Relaxed structures from a DFT study of these cases:
- the etch step (*Ge)2(*GeH)SiH + H2O2(g) → (*Ge)(*GeH)SiH(OH) + *Ge(OH) (H2O2 breaking the Si-Ge back bond; Ge in place of three of the site's Si neighbours) on Si(100)-(2×1), with one H on each dimer atom
- the etch step H2O2(g) → H2O (near the surface, with no covalent bond to it) + O (on a further Si and a further Si), with the surface's Si-Si parted (the first reaction of H2O2 near the Si-Ge back bond of (*Ge)2(*GeH)SiH; Ge in place of three of the site's Si neighbours) on Si(100)-(2×1), with one H on each dimer atom

They can include metastable forms and reference structures, such as a clean host or a free molecule. Learned potentials proposed many of the starting structures, and made any amorphous part.

A slab (Ge3H26O2Si53), relaxed in r2SCAN+rVV10 with the first 32 atoms held:
84
Lattice="10.8715 0 0 0 10.8715 0 0 0 25" pbc="T T F"
H 0.806 0.806 6.005
H 6.239 0.804 6
H 1.912 1.912 6.005
H 7.35 1.914 6
H 3.524 3.524 6.005
H 8.957 3.522 6
H 4.63 4.63 6.005
H 10.068 4.632 6
H 0.804 6.239 6
H 6.242 6.242 6.005
H 7.348 7.348 6.005
H 1.914 7.35 6
H 3.522 8.957 6
H 8.959 8.959 6.005
H 4.632 10.068 6
H 10.066 10.066 6.005
Si 0 0 6.928
Si 5.436 0 6.928
Si 2.718 2.718 6.928
Si 8.154 2.718 6.928
Si 0 5.436 6.928
Si 5.436 5.436 6.928
Si 2.718 8.154 6.928
Si 8.154 8.154 6.928
Si 4.077 1.359 8.287
Si 9.513 1.359 8.287
Si 1.359 4.077 8.287
Si 6.795 4.077 8.287
Si 4.077 6.795 8.287
Si 9.513 6.795 8.287
Si 1.359 9.513 8.287
Si 6.795 9.513 8.287
Si 8.13 0.025 9.644
Si 5.459 2.695 9.644
Si 10.849 2.742 9.644
Si 8.174 5.414 9.642
Si 2.699 5.456 9.646
Si 0.024 8.132 9.64
Si 5.411 8.175 9.644
Si 2.739 10.85 9.642
Si 1.36 1.36 10.92
Si 4.082 4.075 10.925
Si 6.79 6.792 10.92
Si 9.514 9.514 10.914
Si 6.793 1.359 11.087
Si 9.511 4.079 11.079
Si 1.362 6.799 11.079
Si 4.071 9.51 11.081
Si 10.868 0.003 12.235
Si 2.728 2.708 12.234
Si 5.444 5.428 12.243
Si 8.153 8.155 12.226
Si 8.158 2.72 12.484
Si 10.859 5.456 12.469
Si 2.702 8.167 12.484
Si 5.432 10.863 12.482
Si 9.58 1.278 13.724
Si 3.995 1.415 13.722
Si 6.741 4.16 13.725
Si 9.442 6.884 13.717
Si 6.879 9.442 13.717
Si 1.265 9.583 13.731
Ge 1.422 4.011 13.757
Ge 4.141 6.731 13.779
Si 2.195 0.506 14.932
Si 7.68 5.939 14.944
Si 8.652 10.369 14.94
Si 0.478 2.184 14.97
Ge 4.949 3.204 14.994
Si 3.22 4.924 15.029
Si 6 7.654 14.956
Si 10.35 8.666 14.955
H 2.58 0.141 16.337
H 8.066 5.56 16.336
H 8.261 10.751 16.33
H 0.107 2.542 16.37
H 5.366 2.78 16.41
H 2.844 5.278 16.425
H 5.695 8.053 16.369
O 2.734 8.15 16.399
H 10.704 8.29 16.352
H 2.563 9.089 16.575
H 4.252 7.684 17.41
O 3.315 7.736 17.661

A slab (Ge3H26O2Si53), relaxed in r2SCAN+rVV10 with the first 32 atoms held:
84
Lattice="10.8715 0 0 0 10.8715 0 0 0 25" pbc="T T F"
H 0.806 0.806 6.005
H 6.239 0.804 6
H 1.912 1.912 6.005
H 7.35 1.914 6
H 3.524 3.524 6.005
H 8.957 3.522 6
H 4.63 4.63 6.005
H 10.068 4.632 6
H 0.804 6.239 6
H 6.242 6.242 6.005
H 7.348 7.348 6.005
H 1.914 7.35 6
H 3.522 8.957 6
H 8.959 8.959 6.005
H 4.632 10.068 6
H 10.066 10.066 6.005
Si 0 0 6.928
Si 5.436 0 6.928
Si 2.718 2.718 6.928
Si 8.154 2.718 6.928
Si 0 5.436 6.928
Si 5.436 5.436 6.928
Si 2.718 8.154 6.928
Si 8.154 8.154 6.928
Si 4.077 1.359 8.287
Si 9.513 1.359 8.287
Si 1.359 4.077 8.287
Si 6.795 4.077 8.287
Si 4.077 6.795 8.287
Si 9.513 6.795 8.287
Si 1.359 9.513 8.287
Si 6.795 9.513 8.287
Si 8.129 0.024 9.642
Si 5.458 2.695 9.644
Si 10.852 2.746 9.642
Si 8.177 5.417 9.641
Si 0.023 8.13 9.644
Si 5.41 8.173 9.643
Si 2.738 10.847 9.641
Si 2.698 5.455 9.65
Si 1.361 1.363 10.916
Si 4.083 4.073 10.929
Si 6.792 6.792 10.919
Si 9.51 9.513 10.915
Si 6.793 1.359 11.083
Si 9.528 4.096 11.078
Si 1.36 6.795 11.087
Si 4.058 9.495 11.079
Si 10.864 0.01 12.225
Si 2.732 2.701 12.239
Si 5.449 5.428 12.243
Si 8.146 8.158 12.23
Si 8.172 2.735 12.457
Si -0.001 5.463 12.499
Si 2.693 8.152 12.503
Si 5.421 10.848 12.458
Si 9.581 1.304 13.701
Si 3.998 1.386 13.708
Si 6.764 4.159 13.707
Si 9.432 6.898 13.738
Si 6.85 9.439 13.706
Si 1.249 9.592 13.727
Ge 1.446 4.004 13.784
Ge 4.153 6.713 13.793
Si 2.205 0.485 14.943
Si 10.282 8.74 14.937
Si 8.598 10.429 14.901
Si 0.488 2.167 14.971
Ge 5.004 3.148 14.955
Si 3.295 4.864 15.037
Si 7.665 5.945 14.952
Si 5.985 7.666 14.984
O 1.397 6.827 15.735
H 2.585 0.083 16.334
H 8.063 5.552 16.338
H 8.219 10.811 16.295
H 0.104 2.523 16.371
H 5.429 2.722 16.369
H 0.957 6.293 16.414
H 5.634 8.054 16.381
H 10.551 8.512 16.392
H 3.057 5.086 16.489
O 2.231 7.688 16.544
H 1.704 8.507 16.535

A slab (Ge3H26O2Si53), relaxed in r2SCAN+rVV10 with the first 32 atoms held:
84
Lattice="10.8715 0 0 0 10.8715 0 0 0 25" pbc="T T F"
H 0.806 0.806 6.005
H 6.239 0.804 6
H 1.912 1.912 6.005
H 7.35 1.914 6
H 3.524 3.524 6.005
H 8.957 3.522 6
H 4.63 4.63 6.005
H 10.068 4.632 6
H 0.804 6.239 6
H 6.242 6.242 6.005
H 7.348 7.348 6.005
H 1.914 7.35 6
H 3.522 8.957 6
H 8.959 8.959 6.005
H 4.632 10.068 6
H 10.066 10.066 6.005
Si 0 0 6.928
Si 5.436 0 6.928
Si 2.718 2.718 6.928
Si 8.154 2.718 6.928
Si 0 5.436 6.928
Si 5.436 5.436 6.928
Si 2.718 8.154 6.928
Si 8.154 8.154 6.928
Si 4.077 1.359 8.287
Si 9.513 1.359 8.287
Si 1.359 4.077 8.287
Si 6.795 4.077 8.287
Si 4.077 6.795 8.287
Si 9.513 6.795 8.287
Si 1.359 9.513 8.287
Si 6.795 9.513 8.287
Si 8.129 0.024 9.644
Si 5.459 2.694 9.645
Si 10.85 2.743 9.643
Si 8.176 5.414 9.642
Si 2.698 5.455 9.647
Si 0.022 8.131 9.641
Si 5.412 8.176 9.643
Si 2.739 10.851 9.641
Si 1.362 1.363 10.918
Si 4.078 4.07 10.926
Si 6.793 6.793 10.919
Si 9.511 9.511 10.915
Si 6.795 1.36 11.088
Si 9.515 4.082 11.082
Si 1.356 6.793 11.078
Si 4.075 9.514 11.079
Si 10.867 0.005 12.225
Si 2.724 2.708 12.242
Si 5.446 5.425 12.235
Si 8.152 8.154 12.234
Si 8.164 2.72 12.483
Si 10.863 5.45 12.483
Si 2.701 8.165 12.469
Si 5.433 10.867 12.485
Si 9.592 1.283 13.722
Si 3.991 1.412 13.727
Si 6.739 4.158 13.722
Si 9.442 6.88 13.731
Si 6.875 9.442 13.722
Si 1.277 9.592 13.711
Ge 1.423 4.005 13.779
Ge 4.143 6.729 13.761
Si 7.65 5.954 14.937
Si 10.354 8.684 14.925
Si 8.652 10.38 14.935
Si 2.21 0.482 14.95
Si 0.493 2.164 14.984
Ge 4.95 3.205 14.994
Si 3.225 4.929 15.03
Si 5.973 7.673 14.972
H 2.594 0.075 16.335
H 8.021 5.562 16.337
H 10.734 8.364 16.339
H 8.28 10.752 16.333
H 0.105 2.501 16.383
H 5.374 2.787 16.41
H 2.874 5.308 16.425
O 0.06 5.432 16.392
H 5.618 8.045 16.373
H 9.986 5.269 16.531
H 0.434 6.986 17.385
O 0.416 6.053 17.652

A slab (Ge3H26O2Si53), relaxed in r2SCAN+rVV10 with the first 32 atoms held:
84
Lattice="10.8715 0 0 0 10.8715 0 0 0 25" pbc="T T F"
H 0.806 0.806 6.005
H 6.239 0.804 6
H 1.912 1.912 6.005
H 7.35 1.914 6
H 3.524 3.524 6.005
H 8.957 3.522 6
H 4.63 4.63 6.005
H 10.068 4.632 6
H 0.804 6.239 6
H 6.242 6.242 6.005
H 7.348 7.348 6.005
H 1.914 7.35 6
H 3.522 8.957 6
H 8.959 8.959 6.005
H 4.632 10.068 6
H 10.066 10.066 6.005
Si 0 0 6.928
Si 5.436 0 6.928
Si 2.718 2.718 6.928
Si 8.154 2.718 6.928
Si 0 5.436 6.928
Si 5.436 5.436 6.928
Si 2.718 8.154 6.928
Si 8.154 8.154 6.928
Si 4.077 1.359 8.287
Si 9.513 1.359 8.287
Si 1.359 4.077 8.287
Si 6.795 4.077 8.287
Si 4.077 6.795 8.287
Si 9.513 6.795 8.287
Si 1.359 9.513 8.287
Si 6.795 9.513 8.287
Si 8.128 0.025 9.643
Si 5.459 2.694 9.645
Si 10.85 2.742 9.644
Si 8.176 5.413 9.643
Si 2.698 5.455 9.646
Si 0.022 8.131 9.64
Si 5.412 8.176 9.643
Si 2.74 10.852 9.643
Si 1.361 1.363 10.921
Si 4.081 4.072 10.925
Si 6.793 6.794 10.919
Si 9.511 9.513 10.913
Si 6.794 1.359 11.089
Si 9.512 4.078 11.081
Si 1.357 6.794 11.077
Si 4.076 9.515 11.08
Si 10.867 0.003 12.228
Si 2.727 2.71 12.242
Si 5.448 5.425 12.235
Si 8.151 8.157 12.23
Si 8.161 2.717 12.486
Si 10.859 5.451 12.476
Si 2.704 8.165 12.469
Si 5.435 10.866 12.49
Si 9.588 1.277 13.725
Si 3.993 1.417 13.73
Si 6.743 4.162 13.725
Si 9.436 6.88 13.719
Si 6.877 9.438 13.728
Si 1.269 9.579 13.712
Ge 1.42 4.007 13.773
Ge 4.145 6.729 13.76
Si 2.194 0.486 14.93
Si 7.668 5.945 14.95
Si 10.36 8.662 14.943
Si 8.661 10.366 14.943
Si 0.482 2.173 14.985
Ge 4.952 3.212 14.997
Si 3.224 4.933 15.031
Si 5.982 7.66 14.972
H 2.59 0.073 16.319
H 8.06 5.557 16.338
H 10.747 8.281 16.334
H 8.281 10.746 16.336
H 0.093 2.526 16.378
H 5.385 2.788 16.408
H 2.857 5.336 16.416
H 5.615 8.04 16.369
H 3.086 1.69 17.338
O 2.972 2.607 17.636
O 1.799 2.462 18.482
H 2.202 2.578 19.352

A slab (Ge3H26O2Si53), relaxed in r2SCAN+rVV10 with the first 32 atoms held:
84
Lattice="10.8715 0 0 0 10.8715 0 0 0 25" pbc="T T F"
H 0.806 0.806 6.005
H 6.239 0.804 6
H 1.912 1.912 6.005
H 7.35 1.914 6
H 3.524 3.524 6.005
H 8.957 3.522 6
H 4.63 4.63 6.005
H 10.068 4.632 6
H 0.804 6.239 6
H 6.242 6.242 6.005
H 7.348 7.348 6.005
H 1.914 7.35 6
H 3.522 8.957 6
H 8.959 8.959 6.005
H 4.632 10.068 6
H 10.066 10.066 6.005
Si 0 0 6.928
Si 5.436 0 6.928
Si 2.718 2.718 6.928
Si 8.154 2.718 6.928
Si 0 5.436 6.928
Si 5.436 5.436 6.928
Si 2.718 8.154 6.928
Si 8.154 8.154 6.928
Si 4.077 1.359 8.287
Si 9.513 1.359 8.287
Si 1.359 4.077 8.287
Si 6.795 4.077 8.287
Si 4.077 6.795 8.287
Si 9.513 6.795 8.287
Si 1.359 9.513 8.287
Si 6.795 9.513 8.287
Si 8.129 0.025 9.644
Si 5.46 2.694 9.644
Si 10.85 2.741 9.643
Si 8.174 5.415 9.642
Si 2.698 5.457 9.646
Si 0.022 8.133 9.64
Si 5.412 8.175 9.644
Si 2.74 10.849 9.643
Si 1.359 1.359 10.919
Si 4.083 4.075 10.923
Si 6.79 6.792 10.921
Si 9.512 9.514 10.915
Si 6.793 1.358 11.088
Si 9.511 4.078 11.078
Si 1.362 6.801 11.078
Si 4.074 9.511 11.082
Si 10.87 0 12.234
Si 2.729 2.707 12.231
Si 5.443 5.427 12.242
Si 8.148 8.158 12.229
Si 8.158 2.72 12.485
Si 10.86 5.456 12.466
Si 2.706 8.166 12.484
Si 5.436 10.86 12.486
Si 9.584 1.28 13.722
Si 3.995 1.415 13.719
Si 6.743 4.164 13.726
Si 9.434 6.876 13.713
Si 6.872 9.432 13.73
Si 1.279 9.59 13.73
Ge 1.424 4.013 13.753
Ge 4.152 6.735 13.779
Si 2.199 0.508 14.936
Si 10.347 8.67 14.927
Si 8.65 10.374 14.941
Si 0.483 2.186 14.966
Ge 4.952 3.201 14.99
Si 3.228 4.923 15.02
Si 7.67 5.946 14.953
Si 5.985 7.661 14.993
H 2.584 0.181 16.345
H 8.077 5.552 16.334
H 10.714 8.284 16.331
H 8.281 10.745 16.339
H 0.11 2.547 16.365
H 5.359 2.776 16.409
H 2.848 5.258 16.421
H 5.633 8.046 16.388
O 2.769 8.189 16.376
H 1.822 8.063 16.546
H 3.246 9.676 17.427
O 3.209 8.731 17.645

A slab (Ge3H26O2Si53), relaxed in r2SCAN+rVV10 with the first 32 atoms held:
84
Lattice="10.8715 0 0 0 10.8715 0 0 0 25" pbc="T T F"
H 0.806 0.806 6.005
H 6.239 0.804 6
H 1.912 1.912 6.005
H 7.35 1.914 6
H 3.524 3.524 6.005
H 8.957 3.522 6
H 4.63 4.63 6.005
H 10.068 4.632 6
H 0.804 6.239 6
H 6.242 6.242 6.005
H 7.348 7.348 6.005
H 1.914 7.35 6
H 3.522 8.957 6
H 8.959 8.959 6.005
H 4.632 10.068 6
H 10.066 10.066 6.005
Si 0 0 6.928
Si 5.436 0 6.928
Si 2.718 2.718 6.928
Si 8.154 2.718 6.928
Si 0 5.436 6.928
Si 5.436 5.436 6.928
Si 2.718 8.154 6.928
Si 8.154 8.154 6.928
Si 4.077 1.359 8.287
Si 9.513 1.359 8.287
Si 1.359 4.077 8.287
Si 6.795 4.077 8.287
Si 4.077 6.795 8.287
Si 9.513 6.795 8.287
Si 1.359 9.513 8.287
Si 6.795 9.513 8.287
Si 8.126 0.027 9.642
Si 5.455 2.694 9.643
Si 10.854 2.742 9.648
Si 2.701 5.453 9.645
Si 0.026 8.124 9.634
Si 5.414 8.17 9.643
Si 2.731 10.869 9.636
Si 8.175 5.412 9.656
Si 1.365 1.373 10.938
Si 4.052 4.046 10.929
Si 6.772 6.78 10.942
Si 9.514 9.505 10.895
Si 4.088 9.542 11.049
Si 6.794 1.371 11.084
Si 9.531 4.084 11.093
Si 1.356 6.784 11.075
Si 8.164 8.148 12.219
Si 10.861 10.865 12.214
Si 2.721 2.711 12.292
Si 5.437 5.352 12.255
Si 2.678 8.222 12.414
Si 5.432 0.009 12.481
Si 8.163 2.726 12.48
Si 0.026 5.433 12.507
Ge 4.278 6.916 13.629
Si 9.573 1.264 13.696
Si 9.461 6.883 13.709
Si 6.927 9.487 13.69
Si 1.275 9.602 13.715
Si 4.014 1.416 13.757
Si 6.752 4.145 13.763
Ge 1.434 3.997 13.851
Si 0.451 2.133 14.949
Si 7.698 5.953 14.943
Si 6.084 7.726 14.943
Si 10.373 8.665 14.936
Si 8.684 10.376 14.936
Si 2.199 0.49 14.954
Ge 5.041 3.137 15.084
O 3.347 6.098 15.079
Si 3.008 4.324 15.688
H 3.408 6.653 15.871
H 2.56 0.067 16.339
H 0.034 2.473 16.341
H 5.647 2.49 16.345
H 2.537 2.976 16.272
H 8.07 5.59 16.342
H 5.566 8.069 16.303
H 10.758 8.28 16.327
H 8.28 10.754 16.323
O 2.838 5.142 17.146
H 2.566 4.56 17.858

A slab (Ge3H26O2Si53), relaxed in r2SCAN+rVV10 with the first 32 atoms held:
84
Lattice="10.8715 0 0 0 10.8715 0 0 0 25" pbc="T T F"
H 0.806 0.806 6.005
H 6.239 0.804 6
H 1.912 1.912 6.005
H 7.35 1.914 6
H 3.524 3.524 6.005
H 8.957 3.522 6
H 4.63 4.63 6.005
H 10.068 4.632 6
H 0.804 6.239 6
H 6.242 6.242 6.005
H 7.348 7.348 6.005
H 1.914 7.35 6
H 3.522 8.957 6
H 8.959 8.959 6.005
H 4.632 10.068 6
H 10.066 10.066 6.005
Si 0 0 6.928
Si 5.436 0 6.928
Si 2.718 2.718 6.928
Si 8.154 2.718 6.928
Si 0 5.436 6.928
Si 5.436 5.436 6.928
Si 2.718 8.154 6.928
Si 8.154 8.154 6.928
Si 4.077 1.359 8.287
Si 9.513 1.359 8.287
Si 1.359 4.077 8.287
Si 6.795 4.077 8.287
Si 4.077 6.795 8.287
Si 9.513 6.795 8.287
Si 1.359 9.513 8.287
Si 6.795 9.513 8.287
Si 2.724 0.016 9.621
Si 8.126 0.025 9.64
Si 5.453 2.696 9.646
Si 2.701 5.447 9.646
Si 0.028 8.115 9.637
Si 5.423 8.163 9.635
Si 10.851 2.746 9.652
Si 8.177 5.413 9.669
Si 1.36 1.377 10.944
Si 4.052 4.047 10.939
Si 9.504 9.492 10.889
Si 6.756 6.765 10.958
Si 4.101 9.572 10.994
Si 6.797 1.372 11.084
Si 9.544 4.084 11.118
Si 1.369 6.778 11.082
Si 8.166 8.125 12.22
Si 10.841 10.864 12.199
Si 2.739 2.692 12.303
Si 5.377 5.385 12.292
Si 2.7 8.276 12.338
Si 8.143 2.737 12.491
Si 5.449 10.853 12.464
Si 0.059 5.421 12.557
Si 9.542 1.245 13.685
Si 4.018 1.357 13.744
Si 9.45 6.859 13.726
Ge 4.213 7.001 13.658
Si 6.921 9.448 13.693
Si 1.261 9.584 13.67
Si 6.712 4.156 13.765
Ge 1.471 3.926 13.92
H 2.157 6.483 14.686
Si 2.192 0.432 14.936
Si 10.372 8.656 14.924
Si 8.671 10.356 14.931
Si 0.423 2.061 14.953
Si 7.673 5.945 14.962
O 3.072 6.479 14.994
Si 6.055 7.714 14.976
Ge 5.09 3.025 15.099
Si 3.003 3.981 15.861
H 5.76 2.347 16.309
H 5.6 8.1 16.343
H 10.787 8.285 16.31
H 8.28 10.736 16.319
H 2.554 10.866 16.315
H 0.021 2.392 16.35
H 8.054 5.572 16.355
H 2.537 2.732 16.538
H 3.083 5.932 16.839
O 2.926 5.023 17.124
